Relaxed structures: Cmc21 Zn2PN3(100) on F-43m AlP(110)

3 cells of Zn2PN3(100) on 4 of AlP(110), with [010] along [001]; the film is strained by +4.7% and +0.5% in the plane and −1.2% along its normal. The learned potential PET-MAD placed the film on the substrate, for up to three pairs of terminations. DFT then relaxed up to 6 Å on each side of the interface, with the rest of the substrate held and the rest of the film rigid, and the same atoms of each slab alone.

The interface (40 Al, 72 N, 64 P and 48 Zn atoms), relaxed in r2SCAN+rVV10:
224
Lattice="0 5.4636 0 -15.4534 0 0 0 0 50.4" pbc="T T F"
P -11.595 1.223 7.292
P -7.732 1.223 7.292
P -3.868 1.223 7.292
P -0.005 1.223 7.292
Al -13.526 2.326 7.9
Al -9.663 2.326 7.9
Al -5.799 2.326 7.9
Al -1.936 2.326 7.9
Al -11.591 0.003 9.315
Al -7.728 0.003 9.315
Al -3.864 0.003 9.315
Al -0.001 0.003 9.315
P -13.524 4.099 9.409
P -9.66 4.099 9.409
P -5.797 4.099 9.409
P -1.934 4.099 9.409
P -11.59 1.342 11.308
P -7.727 1.342 11.308
P -3.863 1.342 11.308
P 0 1.342 11.308
Al -13.52 2.717 11.347
Al -9.657 2.717 11.347
Al -5.794 2.717 11.347
Al -1.93 2.717 11.347
Al -11.59 0 13.254
Al -7.727 0 13.254
Al -3.863 0 13.254
Al 0 0 13.254
P -13.522 4.098 13.254
P -9.658 4.098 13.254
P -5.795 4.098 13.254
P -1.932 4.098 13.254
P -11.59 1.366 15.186
P -7.727 1.366 15.186
P -3.863 1.366 15.186
P 0 1.366 15.186
Al -13.522 2.732 15.186
Al -9.658 2.732 15.186
Al -5.795 2.732 15.186
Al -1.932 2.732 15.186
Al -11.59 0 17.118
Al -7.727 0 17.118
Al -3.863 0 17.118
Al 0 0 17.118
P -13.522 4.098 17.118
P -9.658 4.098 17.118
P -5.795 4.098 17.118
P -1.932 4.098 17.118
P -11.59 1.366 19.049
P -7.727 1.366 19.049
P -3.863 1.366 19.049
P 0 1.366 19.049
Al -13.522 2.732 19.049
Al -9.658 2.732 19.049
Al -5.795 2.732 19.049
Al -1.932 2.732 19.049
P -13.497 4.108 20.912
P -1.945 4.099 20.926
Al -11.566 0.003 21.004
P -9.639 4.127 21.031
P -5.839 4.107 20.978
Al -15.449 5.445 20.971
Al -3.89 5.434 20.985
Al -7.741 0.082 21.065
Al -13.595 2.549 22.66
Al -1.853 2.525 22.664
P -15.441 1.169 22.947
P -3.881 1.325 22.942
Al -5.758 2.803 22.939
P -11.55 1.37 22.976
Al -9.743 2.883 23.035
P -7.798 1.53 23.063
P -13.355 3.905 24.488
P -1.958 3.732 24.608
P -5.781 4.355 24.723
Al -3.367 0.015 24.867
Al -11.96 0.118 24.946
Al -7.696 0.127 24.968
P -9.804 4.305 25.143
Al -15.385 4.572 25.37
Zn -0.174 1.369 26.099
Zn -6.804 2.954 26.309
N -2.795 0.757 26.53
Zn -13.072 2.784 26.465
Zn -2.852 2.79 26.485
N -9.844 3.24 26.58
N -12.329 0.922 26.672
N -7.297 0.933 26.66
Zn -5.157 0.884 26.774
Zn -10.279 1.32 26.763
N -15.093 3.157 26.772
N -4.77 2.809 27.056
P -2.68 0.067 28.015
P -10.292 3.946 28.016
P -12.855 0.118 28.067
P -7.687 0.144 28.059
P -15.448 3.886 28.149
N -12.009 4.107 28.054
N -6.904 4.086 28.123
N -1.768 4.108 28.104
N -9.456 5.437 28.057
P -5.15 3.735 28.29
N -4.391 5.221 28.276
N -14.506 5.31 28.251
N -2.16 0.985 29.253
N -9.848 3.073 29.295
N -12.4 0.983 29.366
N -7.294 0.967 29.381
Zn -0.124 1.113 29.504
Zn -7.842 2.889 29.543
N -15.054 3.029 29.459
Zn -10.427 1.177 29.608
Zn -13.023 2.879 29.565
Zn -2.702 2.869 29.586
Zn -5.28 1.097 29.654
N -4.77 3.001 29.656
Zn -13.014 0.154 31.116
Zn -2.663 0.161 31.093
Zn -10.417 3.872 31.123
Zn -7.842 0.156 31.151
Zn -0.118 3.88 31.18
N -9.869 0.347 31.316
N -15.038 0.35 31.317
N -12.441 3.683 31.313
N -7.333 3.688 31.321
N -2.147 3.689 31.324
Zn -5.295 3.902 31.286
N -4.699 0.323 31.36
P -15.438 1.152 32.665
P -10.287 1.152 32.665
P -5.136 1.152 32.665
N -12.065 1.363 32.665
N -6.914 1.363 32.665
N -1.763 1.363 32.665
N -14.643 2.667 32.664
N -9.492 2.667 32.664
N -4.34 2.667 32.664
P -12.862 2.878 32.664
P -7.71 2.878 32.664
P -2.559 2.878 32.664
N -15.012 0.353 34.003
N -9.861 0.353 34.003
N -4.71 0.353 34.003
N -12.435 3.677 34.002
N -7.284 3.677 34.002
N -2.133 3.677 34.002
Zn -12.973 0.143 34.172
Zn -7.822 0.143 34.172
Zn -2.671 0.143 34.172
Zn -10.395 3.886 34.173
Zn -5.244 3.886 34.173
Zn -0.092 3.886 34.173
Zn -10.397 1.154 35.757
Zn -5.246 1.154 35.757
Zn -0.095 1.154 35.757
Zn -12.974 2.875 35.755
Zn -7.823 2.875 35.755
Zn -2.672 2.875 35.755
N -12.437 0.946 35.927
N -7.286 0.946 35.927
N -2.135 0.946 35.927
N -15.012 3.085 35.928
N -9.861 3.085 35.928
N -4.71 3.085 35.928
P -12.862 0.146 37.264
P -7.71 0.146 37.264
P -2.559 0.146 37.264
P -15.438 3.884 37.265
P -10.287 3.884 37.265
P -5.136 3.884 37.265
N -12.065 4.095 37.265
N -6.914 4.095 37.265
N -1.763 4.095 37.265
N -14.643 5.399 37.264
N -9.492 5.399 37.264
N -4.34 5.399 37.264
N -12.435 0.945 38.601
N -7.284 0.945 38.601
N -2.133 0.945 38.601
N -15.012 3.085 38.602
N -9.861 3.085 38.602
N -4.71 3.085 38.602
Zn -10.406 1.157 38.784
Zn -5.255 1.157 38.784
Zn -0.104 1.157 38.784
Zn -12.983 2.872 38.784
Zn -7.832 2.872 38.784
Zn -2.681 2.872 38.784
Zn -12.993 0.136 40.326
Zn -7.842 0.136 40.326
Zn -2.691 0.136 40.326
Zn -10.417 3.894 40.327
Zn -5.266 3.894 40.327
Zn -0.115 3.894 40.327
N -15.022 0.364 40.529
N -9.871 0.364 40.529
N -4.72 0.364 40.529
N -12.447 3.666 40.529
N -7.296 3.666 40.529
N -2.145 3.666 40.529
P -15.418 1.141 41.912
P -10.267 1.141 41.912
P -5.116 1.141 41.912
N -12.047 1.359 41.907
N -6.896 1.359 41.907
N -1.745 1.359 41.907
N -14.623 2.672 41.906
N -9.472 2.672 41.906
N -4.321 2.672 41.906
P -12.841 2.891 41.913
P -7.69 2.891 41.913
P -2.539 2.891 41.913
Zn -13.079 0.034 43.126
Zn -7.928 0.034 43.126
Zn -2.777 0.034 43.126
Zn -10.502 3.995 43.129
Zn -5.351 3.995 43.129
Zn -0.2 3.995 43.129
N -14.983 0.337 43.233
N -9.832 0.337 43.233
N -4.681 0.337 43.233
N -12.407 3.692 43.235
N -7.256 3.692 43.235
N -2.105 3.692 43.235

The strained slab of Cmc21 Zn2PN3(100) alone (72 N, 24 P and 48 Zn atoms), relaxed in r2SCAN+rVV10:
144
Lattice="0 5.4636 0 -15.4534 0 0 0 0 30.24" pbc="T T F"
N -12.423 0.925 6.853
N -7.272 0.925 6.853
N -2.121 0.925 6.854
N -14.999 3.031 6.854
N -9.847 3.03 6.853
N -4.697 3.03 6.853
Zn -10.51 1.214 6.951
Zn -5.359 1.214 6.95
Zn -0.208 1.214 6.951
Zn -13.085 2.742 6.951
Zn -7.934 2.741 6.951
Zn -2.783 2.741 6.951
P -12.855 0.119 8.17
P -7.704 0.118 8.17
P -2.554 0.118 8.171
P -15.431 3.838 8.17
P -10.28 3.837 8.17
P -5.129 3.837 8.17
N -12.056 4.058 8.183
N -6.905 4.058 8.183
N -1.753 4.058 8.182
N -14.631 5.362 8.183
N -9.48 5.361 8.183
N -4.33 5.361 8.182
N -12.464 0.895 9.56
N -7.313 0.894 9.56
N -2.162 0.895 9.559
N -15.04 3.061 9.559
N -9.889 3.061 9.559
N -4.738 3.061 9.559
Zn -10.435 1.125 9.752
Zn -5.283 1.124 9.752
Zn -0.132 1.125 9.752
Zn -13.01 2.831 9.752
Zn -7.859 2.831 9.752
Zn -2.708 2.831 9.752
Zn -13.006 0.106 11.305
Zn -7.855 0.106 11.305
Zn -2.704 0.106 11.305
Zn -10.431 3.85 11.305
Zn -5.28 3.85 11.305
Zn -0.129 3.851 11.305
N -15.035 0.311 11.479
N -9.884 0.311 11.479
N -4.733 0.311 11.479
N -12.46 3.645 11.478
N -7.308 3.645 11.478
N -2.157 3.645 11.478
P -15.448 1.115 12.82
P -10.297 1.115 12.82
P -5.146 1.115 12.82
N -12.076 1.326 12.82
N -6.925 1.326 12.82
N -1.773 1.326 12.82
N -14.653 2.63 12.819
N -9.502 2.63 12.819
N -4.351 2.63 12.819
P -12.872 2.841 12.819
P -7.721 2.841 12.819
P -2.57 2.841 12.819
N -15.022 0.317 14.158
N -9.871 0.317 14.158
N -4.72 0.317 14.158
N -12.446 3.64 14.156
N -7.295 3.64 14.156
N -2.143 3.64 14.156
Zn -12.984 0.106 14.327
Zn -7.832 0.106 14.327
Zn -2.681 0.106 14.327
Zn -10.405 3.85 14.328
Zn -5.254 3.85 14.328
Zn -0.103 3.85 14.328
Zn -10.408 1.117 15.911
Zn -5.256 1.117 15.911
Zn -0.105 1.117 15.911
Zn -12.984 2.838 15.91
Zn -7.833 2.838 15.91
Zn -2.682 2.838 15.91
N -12.448 0.909 16.081
N -7.297 0.909 16.081
N -2.145 0.909 16.081
N -15.022 3.048 16.083
N -9.871 3.048 16.083
N -4.72 3.048 16.083
P -12.872 0.11 17.419
P -7.721 0.11 17.419
P -2.57 0.11 17.419
P -15.448 3.847 17.42
P -10.297 3.847 17.42
P -5.146 3.847 17.42
N -12.076 4.058 17.42
N -6.925 4.058 17.42
N -1.773 4.058 17.42
N -14.653 5.362 17.419
N -9.502 5.362 17.419
N -4.351 5.362 17.419
N -12.446 0.908 18.756
N -7.295 0.908 18.756
N -2.143 0.908 18.756
N -15.022 3.048 18.757
N -9.871 3.048 18.757
N -4.72 3.048 18.757
Zn -10.416 1.12 18.939
Zn -5.265 1.12 18.939
Zn -0.114 1.12 18.939
Zn -12.994 2.835 18.939
Zn -7.843 2.835 18.939
Zn -2.692 2.835 18.939
Zn -13.003 0.099 20.48
Zn -7.852 0.099 20.48
Zn -2.701 0.099 20.48
Zn -10.427 3.857 20.481
Zn -5.276 3.857 20.481
Zn -0.125 3.857 20.481
N -15.032 0.328 20.684
N -9.881 0.328 20.684
N -4.73 0.328 20.684
N -12.457 3.629 20.684
N -7.306 3.629 20.684
N -2.155 3.629 20.684
P -15.428 1.104 22.067
P -10.277 1.104 22.067
P -5.126 1.104 22.067
N -12.057 1.323 22.062
N -6.906 1.323 22.062
N -1.755 1.323 22.062
N -14.633 2.635 22.061
N -9.482 2.635 22.061
N -4.331 2.635 22.061
P -12.852 2.854 22.068
P -7.701 2.854 22.068
P -2.55 2.854 22.068
Zn -10.512 3.958 23.284
Zn -5.361 3.958 23.284
Zn -0.21 3.958 23.284
Zn -13.09 5.461 23.281
Zn -7.938 5.461 23.281
Zn -2.787 5.461 23.281
N -14.994 0.3 23.388
N -9.843 0.3 23.388
N -4.691 0.3 23.388
N -12.417 3.655 23.39
N -7.266 3.655 23.39
N -2.115 3.655 23.39
